Relaxed structures from a DFT study of interstitial H in amorphous InGaZnO4 of low density (5.53 g/cm³)

They can include metastable forms and reference structures, such as a clean host or a free molecule. Learned potentials proposed many of the starting structures, and made any amorphous part.

A periodic cell (Ga24HIn24O96Zn24, charge +1), relaxed in HSE06:
169
Lattice="13.157 0 0 0 13.157 0 0 0 13.157" pbc="T T T"
O 0.256 9.643 0.024
O 7.905 12.249 0.064
O 10.469 9.747 0.219
Zn 3.551 12.947 0.288
O 8.876 4.82 0.367
In 4.762 8.458 0.423
Zn 0.402 13.11 0.361
O 3.372 1.683 0.624
Zn 4.986 2.904 0.58
O 2.552 4.82 0.568
O 6.464 1.714 0.652
Ga 9.457 13.097 0.655
In 7.975 3.054 0.817
In 2.189 10.261 0.807
O 10.79 6.868 0.927
In 6.189 11.471 1
In 6.799 6.194 1.15
Zn 9.407 8.264 1.062
Ga 12.035 10.212 1.143
O 3.997 11.521 1.505
O 12.428 11.975 1.487
O 0.683 6.394 1.587
O 3.114 8.56 1.568
O 5.865 4.379 1.665
In 10.539 4.803 1.698
Ga 0.074 2.481 1.795
O 11.546 2.97 2.048
O 5.797 7.792 2.204
O 9.953 0.251 2.321
O 0.987 0.928 2.308
Ga 1.964 5.312 2.297
Zn 12.278 7.207 2.343
Zn 2.685 1.979 2.43
O 1.387 3.539 2.69
O 8.096 6.324 2.701
O 11.879 9.122 2.654
O 1.373 10.659 2.686
O 8.901 3.507 2.757
O 9.001 8.957 2.844
O 6.583 10.949 2.876
Zn 10.201 2.033 3.054
Ga 4.878 4.511 3.243
O 3.532 5.785 3.171
O 4.258 2.771 3.265
In 0.306 12.361 3.329
O 11.499 5.638 3.372
In 4 8.028 3.388
Zn 3.69 11.853 3.413
In 7.381 8.084 3.727
Ga 10.47 9.391 3.832
O 4.97 0 4.127
Zn 9.918 12.695 4.124
In 8.109 4.962 4.21
O 2.034 7.995 4.205
Ga 6.584 12.163 4.194
Ga 1.846 9.856 4.274
O 3.693 10.085 4.333
O 7.998 0.09 4.463
O 2.123 12.526 4.479
Ga 4.608 1.688 4.739
O 5.935 4.946 4.698
Zn 1.528 3.295 4.827
Ga 12.319 4.85 4.804
O 10.075 10.917 4.769
O 12.12 12.964 4.808
O 1.047 5.219 4.895
O 5.601 8.202 4.885
O 10.211 1.541 4.953
O 12.749 3.015 5.096
O 8.216 6.825 5.328
O 2.844 1.996 5.418
O 10.988 8.45 5.355
O 0.506 10.363 5.372
Ga 1.889 6.751 5.538
In 8.194 1.768 5.562
Zn 5.06 9.958 5.721
O 6.541 11.149 5.73
Ga 11.937 1.483 5.756
O 5.992 2.159 5.79
Zn 5.417 6.538 5.785
O 8.284 3.795 5.889
Ga 2.148 0.361 5.982
Zn 12.742 8.846 6.001
O 11.527 5.607 6.27
O 3.523 6.435 6.311
Zn 12.862 11.835 6.319
In 9.928 6.991 6.442
Zn 10.118 10.338 6.554
O 0.702 7.521 6.695
O 0.488 0.441 6.826
In 6.415 3.894 6.818
Zn 7.159 12.253 7.094
O 8.136 0.83 7.469
O 11.286 1.745 7.536
O 5.921 5.797 7.591
O 4.465 10.28 7.599
O 11.834 10.641 7.563
O 2.994 13.115 7.594
O 9.609 8.816 7.71
In 12.98 5.98 7.788
O 8.605 11.221 8.041
Zn 9.884 0.632 8.133
O 6.846 8.454 8.072
O 8.967 6.017 8.173
In 3.587 6.056 8.329
Ga 4.253 11.984 8.298
O 5.857 12.873 8.389
Ga 7.279 6.661 8.507
O 1.599 5.614 8.623
O 0.714 2.666 8.712
O 6.627 3.018 8.654
O 11.565 7.216 8.669
Ga 8.238 9.525 8.72
H 9.141 11.707 8.726
Ga 12.057 2.805 8.838
Ga 5.193 9.093 8.774
Zn 11.309 9.062 8.79
In 1.451 0.765 8.886
O 11.708 4.587 8.914
Ga 6.853 1.2 9.001
Ga 10.456 5.87 9.258
Zn 12.105 11.67 9.267
O 3.869 4.319 9.352
O 3.949 7.869 9.377
O 10.394 12.544 9.508
Zn 1.886 3.974 9.583
O 0.579 12.347 9.816
O 3.657 11.756 10.057
O 6.06 9.85 10.171
O 8.132 0.766 10.316
O 7.119 6.811 10.325
In 5.492 3.562 10.373
O 11.471 2.265 10.527
O 1.391 9.34 10.503
O 8.795 9.565 10.496
O 11.745 9.939 10.508
O 2.546 1.43 10.615
O 5.644 1.469 10.573
Zn 4.117 0.379 10.762
Zn 1.84 11.317 10.826
Ga 2.848 8.277 10.85
O 10.031 6.057 11.017
In 10.061 0.906 11.065
O 1.053 4.083 11.392
Zn 4.913 10.81 11.406
In 7.194 8.619 11.479
Ga 13.042 9.002 11.496
In 10.103 10.713 11.608
O 7.025 3.9 11.719
In 8.14 5.56 11.678
O 2.605 6.661 11.699
O 12.705 7.21 11.726
Zn 12.442 3.207 11.883
In 6.974 0.683 12.081
O 4.199 3.754 12.084
O 3.571 9.47 12.09
In 2.273 2.653 12.279
Ga 11.215 6.346 12.379
O 5.2 12.528 12.359
O 10.585 12.533 12.395
Ga 3.818 5.505 12.542
In 0.868 5.809 12.685
O 1.89 12.05 12.747
O 5.265 6.569 12.825
O 9.129 1.586 12.907
O 6.199 9.775 12.922
O 12.005 4.768 12.951
O 8.019 7.412 12.971
O 0.326 1.965 13.131

A periodic cell (Ga24HIn24O96Zn24, charge +1), relaxed in r2SCAN:
169
Lattice="13.157 0 0 0 13.157 0 0 0 13.157" pbc="T T T"
O 0.271 9.649 0.016
O 10.491 9.798 0.108
O 7.938 12.23 0.064
Zn 3.566 12.939 0.337
O 8.787 4.88 0.386
In 4.83 8.423 0.413
Zn 0.388 13.1 0.409
O 2.565 4.775 0.595
O 3.346 1.661 0.684
O 6.433 1.676 0.71
Zn 4.954 2.867 0.663
Ga 9.447 13.104 0.737
In 2.226 10.222 0.77
In 7.914 3.079 0.851
O 10.799 6.891 0.901
Zn 9.455 8.341 0.991
In 6.226 11.468 1.013
In 6.916 6.188 1.143
Ga 12.018 10.237 1.098
O 3.149 8.514 1.544
O 4.066 11.486 1.521
O 0.706 6.407 1.587
O 12.394 11.987 1.554
O 5.921 4.374 1.678
In 10.507 4.825 1.692
Ga 0.042 2.48 1.815
O 11.497 2.944 2.032
O 5.849 7.777 2.223
Ga 1.96 5.3 2.313
Zn 12.29 7.212 2.327
O 0.948 0.926 2.355
O 9.654 0.278 2.471
Zn 2.639 1.966 2.485
O 11.915 9.124 2.603
O 1.344 3.547 2.736
O 8.187 6.342 2.729
O 1.451 10.704 2.65
O 8.888 3.537 2.78
O 9.048 8.987 2.793
O 6.734 11.011 2.918
Zn 10.167 2.056 3.072
O 4.234 2.833 3.226
Ga 4.906 4.556 3.233
O 3.538 5.801 3.167
O 11.536 5.626 3.343
In 4.004 7.995 3.378
Zn 3.637 11.838 3.389
In 0.299 12.329 3.392
In 7.436 8.109 3.717
Ga 10.526 9.366 3.815
O 4.966 0.119 3.959
Ga 6.574 12.33 4.085
O 1.991 7.945 4.155
Ga 1.783 9.786 4.21
Zn 9.97 12.693 4.228
In 8.127 4.988 4.251
O 3.634 10.059 4.328
O 2.17 12.58 4.477
Ga 4.626 1.781 4.704
O 5.936 4.979 4.718
O 10.116 10.888 4.745
Ga 12.305 4.826 4.799
Zn 1.502 3.286 4.877
O 5.618 8.256 4.895
O 12.09 12.963 4.865
O 10.2 1.553 4.954
O 1.035 5.205 4.97
O 7.978 13.033 4.99
O 12.724 2.986 5.166
O 11.042 8.398 5.308
O 0.439 10.409 5.251
O 2.878 2.04 5.434
O 8.179 6.877 5.371
Ga 1.857 6.777 5.565
In 8.293 1.817 5.731
O 5.89 11.502 5.731
O 6.043 2.176 5.754
Zn 5.45 6.585 5.801
Zn 4.841 9.789 5.816
H 5.153 12.12 5.848
Ga 11.896 1.451 5.854
Ga 2.205 0.386 5.999
O 8.308 3.861 5.958
Zn 12.705 8.948 6.126
O 11.483 5.569 6.246
O 3.531 6.54 6.309
Zn 12.891 11.851 6.357
In 9.943 7.023 6.459
Zn 10.119 10.418 6.567
O 0.671 7.56 6.718
O 0.553 0.424 6.843
In 6.404 3.929 6.845
Zn 7.297 12.365 6.935
O 11.92 10.563 7.53
O 8.23 0.932 7.615
O 11.219 1.44 7.632
O 5.914 5.861 7.611
O 3.092 13.122 7.587
In 12.965 5.92 7.738
O 9.632 8.831 7.708
O 4.42 10.249 7.658
O 8.696 11.307 7.714
O 6.882 8.558 8.043
O 8.941 5.992 8.152
Zn 9.738 0.037 8.35
In 3.602 6.052 8.327
O 5.954 12.843 8.318
Ga 4.332 11.99 8.356
Ga 7.31 6.761 8.483
O 1.598 5.584 8.582
O 11.525 7.136 8.63
Ga 8.282 9.75 8.617
O 0.676 2.629 8.711
O 6.599 3.007 8.659
Ga 11.989 2.663 8.805
O 11.67 4.473 8.827
Ga 5.232 9.088 8.82
In 1.498 0.754 8.894
Zn 11.217 8.971 8.872
Ga 6.911 1.183 9.026
Ga 10.438 5.762 9.22
Zn 12.245 11.533 9.251
O 3.842 4.299 9.362
O 4.001 7.846 9.418
Zn 1.85 3.949 9.568
O 0.679 12.291 9.801
O 10.593 12.386 9.839
O 3.702 11.775 10.095
O 6.078 9.916 10.186
O 7.127 6.888 10.306
O 8.202 0.693 10.352
In 5.475 3.537 10.38
O 8.847 9.691 10.398
O 1.442 9.323 10.525
O 11.802 9.873 10.483
O 5.686 1.432 10.573
O 2.577 1.454 10.626
O 11.492 2.276 10.561
Zn 4.128 0.391 10.838
Ga 2.895 8.259 10.878
Zn 1.897 11.292 10.867
O 10.04 5.99 10.992
In 10.114 0.939 11.172
O 1.057 4.089 11.39
In 7.313 8.718 11.44
Zn 4.945 10.826 11.446
Ga 13.073 8.971 11.496
In 10.182 10.891 11.492
In 8.107 5.579 11.63
O 7.047 3.868 11.701
O 2.652 6.647 11.741
O 12.726 7.177 11.699
Zn 12.455 3.223 11.887
In 7.009 0.689 12.11
O 4.223 3.712 12.126
O 3.604 9.478 12.115
In 2.27 2.654 12.315
Ga 11.216 6.337 12.354
O 5.207 12.544 12.392
Ga 3.857 5.472 12.584
O 10.677 12.619 12.574
In 0.885 5.803 12.694
O 5.325 6.516 12.845
O 1.903 12.06 12.779
O 8.075 7.465 12.936
O 6.246 9.78 12.933
O 9.095 1.609 12.98
O 11.993 4.759 12.974
O 0.323 1.963 13.152

A periodic cell (Ga24HIn24O96Zn24, charge +1), relaxed in HSE06:
169
Lattice="13.157 0 0 0 13.157 0 0 0 13.157" pbc="T T T"
O 0.27 9.662 0.023
O 10.488 9.803 0.113
O 7.899 12.257 0.079
Zn 3.564 12.949 0.336
O 8.799 4.871 0.379
In 4.817 8.433 0.418
Zn 0.398 13.104 0.411
Zn 4.963 2.896 0.62
O 2.565 4.787 0.585
O 3.352 1.681 0.664
O 6.443 1.713 0.678
Ga 9.42 13.107 0.731
In 7.932 3.083 0.835
In 2.214 10.237 0.79
O 10.786 6.872 0.894
Zn 9.454 8.337 0.995
In 6.207 11.467 1.01
In 6.884 6.191 1.13
Ga 12.015 10.242 1.103
O 4.061 11.511 1.531
O 0.708 6.403 1.577
O 3.157 8.553 1.56
O 12.408 11.986 1.554
O 5.896 4.39 1.666
In 10.511 4.812 1.686
Ga 0.049 2.486 1.807
O 11.506 2.946 2.032
O 5.835 7.779 2.22
O 0.957 0.936 2.345
Ga 1.963 5.302 2.3
Zn 12.281 7.2 2.309
O 9.661 0.275 2.458
Zn 2.651 1.996 2.461
O 11.886 9.116 2.594
O 1.345 3.553 2.728
O 8.14 6.314 2.717
O 1.439 10.707 2.666
O 8.888 3.536 2.763
O 9.027 8.959 2.811
O 6.734 11.072 2.905
Zn 10.165 2.052 3.061
Ga 4.898 4.562 3.227
O 3.533 5.806 3.161
O 4.226 2.845 3.259
O 11.53 5.613 3.338
In 4.006 8 3.376
Zn 3.652 11.853 3.406
In 0.313 12.352 3.383
In 7.425 8.063 3.712
Ga 10.508 9.367 3.811
O 4.962 0.137 4.005
Ga 6.573 12.361 4.092
In 8.108 4.965 4.232
O 2.023 7.959 4.186
Ga 1.806 9.801 4.222
Zn 9.954 12.691 4.217
O 3.651 10.069 4.327
O 2.164 12.583 4.483
Ga 4.619 1.803 4.735
O 5.938 4.977 4.701
O 10.127 10.892 4.739
Ga 12.301 4.836 4.802
O 10.194 1.546 4.948
Zn 1.492 3.292 4.889
O 5.617 8.235 4.891
O 12.115 12.973 4.859
O 1.028 5.211 4.97
O 7.975 13.053 4.995
O 12.712 2.997 5.178
O 8.198 6.851 5.341
O 11.024 8.417 5.318
O 0.471 10.391 5.282
O 2.868 2.04 5.453
Ga 1.863 6.769 5.572
O 5.905 11.507 5.731
Ga 11.886 1.453 5.841
In 8.302 1.813 5.751
O 6.042 2.199 5.771
Zn 5.433 6.56 5.801
Zn 4.866 9.792 5.804
H 5.173 12.126 5.841
O 8.306 3.85 5.938
Ga 2.208 0.382 6.007
Zn 12.716 8.927 6.102
O 11.489 5.604 6.242
O 3.527 6.515 6.327
Zn 12.91 11.842 6.349
In 9.932 7.02 6.439
Zn 10.136 10.398 6.561
O 0.672 7.543 6.718
O 0.569 0.406 6.859
In 6.431 3.929 6.86
Zn 7.303 12.355 6.952
O 11.923 10.569 7.542
O 8.235 0.923 7.624
O 11.223 1.433 7.621
O 5.944 5.852 7.606
O 3.099 13.114 7.59
In 12.959 5.922 7.744
O 9.657 8.809 7.719
O 4.446 10.242 7.657
O 8.706 11.283 7.705
O 8.961 6.011 8.149
O 6.898 8.558 8.065
Zn 9.757 0.033 8.339
In 3.582 6.048 8.335
O 5.955 12.843 8.328
Ga 4.338 11.98 8.351
O 1.594 5.544 8.542
Ga 7.323 6.759 8.49
Ga 8.314 9.733 8.619
O 0.661 2.596 8.738
O 6.608 3.003 8.663
O 11.574 7.123 8.703
Ga 11.979 2.652 8.807
O 11.654 4.458 8.793
Zn 11.272 8.966 8.848
Ga 5.236 9.076 8.824
In 1.502 0.738 8.892
Ga 6.916 1.182 9.033
Ga 10.449 5.759 9.219
Zn 12.242 11.535 9.269
O 3.854 4.305 9.351
O 3.984 7.842 9.405
Zn 1.849 3.93 9.554
O 0.68 12.294 9.807
O 10.586 12.389 9.848
O 3.703 11.774 10.086
O 6.043 9.88 10.216
O 7.155 6.896 10.308
O 8.193 0.705 10.37
In 5.479 3.544 10.37
O 8.817 9.714 10.414
O 1.436 9.317 10.535
O 11.801 9.867 10.495
O 2.578 1.448 10.619
O 5.689 1.446 10.574
O 11.462 2.277 10.561
Zn 4.137 0.392 10.811
Ga 2.891 8.26 10.877
Zn 1.898 11.29 10.865
O 10.049 5.96 10.994
In 10.102 0.931 11.177
O 1.066 4.083 11.39
In 7.3 8.719 11.448
Ga 13.073 8.97 11.51
Zn 4.925 10.824 11.454
In 10.187 10.876 11.49
In 8.121 5.592 11.636
O 7.023 3.92 11.69
O 2.638 6.646 11.727
O 12.728 7.181 11.733
Zn 12.462 3.212 11.878
In 6.993 0.687 12.109
O 4.208 3.729 12.099
O 3.592 9.469 12.122
In 2.275 2.65 12.295
Ga 11.22 6.321 12.354
O 5.196 12.549 12.386
Ga 3.844 5.481 12.567
O 10.633 12.603 12.567
In 0.884 5.794 12.69
O 1.908 12.055 12.786
O 5.296 6.536 12.85
O 8.055 7.46 12.937
O 6.237 9.777 12.948
O 9.101 1.612 12.98
O 12.006 4.753 12.969
O 0.335 1.967 13.15

A periodic cell (Ga24HIn24O96Zn24, charge +1), relaxed in r2SCAN:
169
Lattice="13.157 0 0 0 13.157 0 0 0 13.157" pbc="T T T"
O 7.903 12.228 0.049
O 10.472 9.821 0.105
Zn 3.588 12.946 0.34
O 8.781 4.921 0.372
In 4.803 8.447 0.377
Zn 0.405 13.086 0.427
O 2.557 4.757 0.575
O 3.352 1.663 0.704
O 6.444 1.691 0.663
Zn 4.956 2.867 0.682
Ga 9.43 13.105 0.667
In 7.917 3.103 0.758
In 2.213 10.227 0.772
O 10.786 6.903 0.872
Zn 9.444 8.357 0.984
In 6.897 6.22 1.127
Ga 12.011 10.268 1.075
In 6.239 11.437 1.052
O 3.119 8.498 1.507
O 4.09 11.466 1.493
O 0.696 6.389 1.564
O 12.391 12 1.587
O 5.903 4.4 1.665
In 10.496 4.84 1.679
Ga 0.023 2.47 1.813
O 11.491 2.969 2.054
O 5.828 7.813 2.174
Ga 1.945 5.289 2.303
Zn 12.289 7.229 2.276
O 9.691 0.278 2.383
O 0.924 0.918 2.364
Zn 2.616 1.942 2.501
O 11.934 9.13 2.564
O 1.459 10.729 2.642
O 1.331 3.537 2.725
O 8.872 3.563 2.732
O 8.155 6.402 2.716
O 9.063 9.035 2.799
O 6.712 10.903 2.942
Zn 10.112 2.054 3.009
O 3.522 5.798 3.146
O 4.239 2.819 3.195
Ga 4.885 4.553 3.22
O 11.498 5.685 3.325
In 3.993 8.005 3.352
Zn 3.607 11.819 3.36
In 0.279 12.333 3.452
In 7.395 8.202 3.683
Ga 10.564 9.427 3.773
O 4.929 0.075 3.896
O 1.974 7.945 4.133
Zn 9.619 12.605 4.083
In 8.085 5.007 4.205
Ga 1.788 9.793 4.194
Ga 6.409 12.132 4.224
O 3.637 10.04 4.295
O 2.172 12.531 4.487
Ga 4.595 1.725 4.639
O 5.912 4.936 4.717
O 10.364 11.013 4.692
Ga 12.28 4.903 4.774
O 7.862 13.09 4.803
O 10.119 1.434 4.867
Zn 1.423 3.271 4.851
O 1.016 5.215 4.926
O 5.587 8.227 4.853
O 12.541 0.008 5.169
O 12.627 3.068 5.166
O 0.401 10.408 5.191
O 8.134 6.883 5.341
O 11.009 8.484 5.305
O 2.803 2.01 5.358
Ga 1.873 6.764 5.535
In 8.188 1.762 5.668
Ga 11.727 1.551 5.768
Zn 5.462 6.583 5.778
Zn 4.898 9.873 5.766
O 6.175 11.247 5.799
O 5.883 2.084 5.869
O 8.241 3.797 5.874
Ga 2.327 0.322 6.003
Zn 12.734 8.912 6.059
O 11.48 5.666 6.226
O 3.534 6.476 6.276
In 9.899 7.049 6.393
Zn 10.236 10.418 6.508
Zn 13.078 11.807 6.489
O 0.697 7.556 6.701
In 6.361 3.905 6.822
Zn 7.286 12.249 6.948
H 4.636 0.653 6.979
O 3.866 0.074 7.128
O 1.221 12.973 7.352
O 8.23 0.869 7.548
O 11.283 1.413 7.589
O 5.926 5.853 7.589
O 11.993 10.537 7.576
In 12.975 5.931 7.73
O 9.695 8.808 7.676
O 4.366 10.172 7.652
O 8.83 11.295 7.659
O 6.919 8.559 8.042
O 8.965 6.008 8.119
In 3.603 6.006 8.293
Ga 4.504 11.885 8.318
Zn 9.745 13.125 8.285
O 1.606 5.509 8.532
Ga 7.325 6.751 8.46
O 6.117 12.712 8.502
O 6.642 2.994 8.637
Ga 8.35 9.742 8.551
O 0.676 2.572 8.677
O 11.615 7.122 8.741
Ga 11.988 2.671 8.764
O 11.651 4.462 8.754
Ga 5.229 9.023 8.78
Zn 11.301 8.958 8.813
Ga 6.979 1.173 9.018
In 1.337 0.715 9.229
Ga 10.452 5.773 9.197
O 3.865 4.248 9.317
Zn 12.257 11.499 9.295
O 3.995 7.785 9.393
Zn 1.873 3.894 9.546
O 10.59 12.383 9.81
O 3.588 11.878 9.943
O 5.969 9.887 10.179
O 0.486 12.326 10.217
O 8.235 0.717 10.348
O 7.122 6.891 10.279
In 5.503 3.537 10.368
O 8.791 9.731 10.362
O 5.706 1.446 10.54
O 11.543 2.257 10.526
O 1.422 9.299 10.483
O 11.771 9.837 10.483
O 2.608 1.511 10.673
Zn 4.152 0.401 10.792
Ga 2.885 8.242 10.838
Zn 1.9 11.236 10.91
O 10.042 5.961 10.971
In 10.151 0.928 11.132
O 1.061 4.08 11.364
In 7.274 8.738 11.402
Zn 4.901 10.849 11.427
Ga 13.062 8.965 11.483
In 10.166 10.876 11.462
In 8.104 5.616 11.62
O 7.07 3.884 11.691
O 2.649 6.643 11.729
O 12.728 7.175 11.708
Zn 12.461 3.219 11.878
In 6.998 0.673 12.078
O 4.245 3.722 12.119
O 3.56 9.5 12.065
Ga 11.209 6.332 12.332
O 5.171 12.557 12.325
In 2.281 2.705 12.375
O 10.671 12.599 12.539
Ga 3.862 5.476 12.573
In 0.882 5.798 12.671
O 5.319 6.539 12.813
O 1.93 12.065 12.806
O 9.114 1.617 12.933
O 8.062 7.502 12.908
O 6.216 9.805 12.898
O 11.985 4.753 12.958
O 0.26 9.682 13.144
O 0.324 1.969 13.155

A periodic cell (Ga24HIn24O96Zn24, charge +1), relaxed in HSE06:
169
Lattice="13.157 0 0 0 13.157 0 0 0 13.157" pbc="T T T"
O 0.26 9.689 -0.001
O 10.473 9.823 0.114
O 7.867 12.259 0.056
Zn 3.587 12.954 0.329
O 8.798 4.909 0.361
In 4.798 8.46 0.383
Zn 0.415 13.089 0.43
O 6.454 1.728 0.629
Zn 4.966 2.899 0.635
O 2.556 4.767 0.566
O 3.361 1.682 0.679
In 7.938 3.104 0.743
Ga 9.403 13.11 0.664
In 2.204 10.243 0.791
O 10.775 6.882 0.869
Zn 9.446 8.35 0.987
In 6.224 11.444 1.046
In 6.866 6.221 1.113
Ga 12.01 10.269 1.087
O 3.133 8.539 1.52
O 4.087 11.491 1.496
O 0.7 6.388 1.555
O 12.409 11.996 1.592
O 5.878 4.416 1.651
In 10.501 4.824 1.675
Ga 0.032 2.475 1.805
O 11.5 2.965 2.047
O 5.822 7.817 2.174
Ga 1.949 5.293 2.291
Zn 12.279 7.215 2.264
O 9.704 0.268 2.372
O 0.938 0.928 2.355
Zn 2.631 1.974 2.47
O 11.9 9.121 2.562
O 1.332 3.544 2.716
O 8.876 3.554 2.717
O 8.112 6.356 2.703
O 1.451 10.728 2.659
O 9.037 8.996 2.815
O 6.725 10.998 2.928
Zn 10.118 2.043 3.002
O 3.519 5.808 3.139
O 4.223 2.842 3.228
Ga 4.88 4.565 3.212
O 11.496 5.664 3.319
In 4.001 8.016 3.35
Zn 3.63 11.833 3.374
In 0.3 12.354 3.442
In 7.398 8.125 3.689
Ga 10.537 9.421 3.774
O 4.915 0.113 3.921
Zn 9.591 12.597 4.068
In 8.076 4.973 4.191
O 2.013 7.96 4.165
Ga 1.818 9.809 4.209
Ga 6.404 12.187 4.229
O 3.663 10.048 4.291
O 2.172 12.527 4.494
Ga 4.586 1.759 4.669
O 5.917 4.936 4.699
O 10.326 11.001 4.687
Ga 12.279 4.902 4.777
O 7.861 13.127 4.806
O 10.124 1.443 4.868
Zn 1.42 3.277 4.857
O 1.011 5.219 4.922
O 5.597 8.203 4.851
O 12.547 0.001 5.156
O 12.624 3.07 5.174
O 0.437 10.387 5.222
O 8.172 6.846 5.314
O 10.997 8.492 5.312
O 2.796 2.014 5.385
Ga 1.878 6.755 5.538
In 8.211 1.762 5.697
Ga 11.732 1.542 5.761
Zn 5.435 6.555 5.778
Zn 4.938 9.872 5.753
O 6.168 11.284 5.791
O 5.88 2.111 5.887
O 8.237 3.787 5.865
Ga 2.336 0.32 6.005
Zn 12.744 8.887 6.027
O 11.488 5.684 6.222
O 3.527 6.453 6.295
In 9.901 7.046 6.389
Zn 10.247 10.404 6.51
Zn 13.101 11.799 6.483
O 0.694 7.535 6.698
In 6.383 3.905 6.835
H 4.64 0.631 6.98
Zn 7.287 12.239 6.969
O 3.874 0.053 7.119
O 1.226 12.988 7.35
O 8.231 0.861 7.561
O 11.282 1.408 7.581
O 5.95 5.843 7.586
O 4.401 10.157 7.648
O 11.991 10.552 7.587
In 12.968 5.929 7.733
O 9.713 8.791 7.691
O 8.83 11.275 7.663
O 8.979 6.021 8.121
O 6.934 8.553 8.061
In 3.582 6.005 8.303
Ga 4.511 11.868 8.309
Zn 9.754 13.111 8.28
O 1.598 5.484 8.503
Ga 7.335 6.746 8.468
O 6.11 12.718 8.511
O 6.651 2.996 8.642
Ga 8.374 9.725 8.564
O 0.651 2.558 8.701
O 11.633 4.454 8.73
Ga 11.966 2.665 8.767
O 11.644 7.111 8.78
Ga 5.237 9.007 8.788
Zn 11.342 8.951 8.802
Ga 6.98 1.177 9.026
In 1.328 0.715 9.223
Ga 10.459 5.773 9.199
O 3.873 4.256 9.307
Zn 12.243 11.5 9.316
O 3.982 7.782 9.387
Zn 1.866 3.886 9.535
O 10.577 12.385 9.825
O 3.596 11.866 9.931
O 5.957 9.857 10.198
O 0.496 12.328 10.201
O 7.144 6.897 10.283
O 8.222 0.734 10.368
In 5.505 3.547 10.356
O 8.777 9.741 10.382
O 5.701 1.462 10.537
O 11.505 2.263 10.528
O 1.419 9.295 10.499
O 11.771 9.83 10.497
O 2.6 1.5 10.661
Zn 4.155 0.4 10.757
Ga 2.883 8.242 10.841
Zn 1.901 11.236 10.904
O 10.049 5.948 10.973
In 10.134 0.922 11.139
O 1.068 4.076 11.365
In 7.268 8.736 11.411
Zn 4.893 10.844 11.428
Ga 13.063 8.963 11.502
In 10.171 10.861 11.468
In 8.118 5.625 11.623
O 7.046 3.931 11.68
O 2.633 6.643 11.719
O 12.728 7.178 11.739
Zn 12.466 3.206 11.872
In 6.975 0.674 12.073
O 4.229 3.742 12.091
O 3.559 9.49 12.069
Ga 11.213 6.317 12.335
O 5.158 12.563 12.308
In 2.286 2.701 12.352
O 10.629 12.586 12.534
Ga 3.848 5.488 12.56
In 0.879 5.789 12.669
O 5.289 6.559 12.821
O 1.932 12.057 12.81
O 9.126 1.624 12.938
O 8.043 7.493 12.911
O 6.213 9.805 12.91
O 11.997 4.748 12.952
O 0.338 1.971 13.152
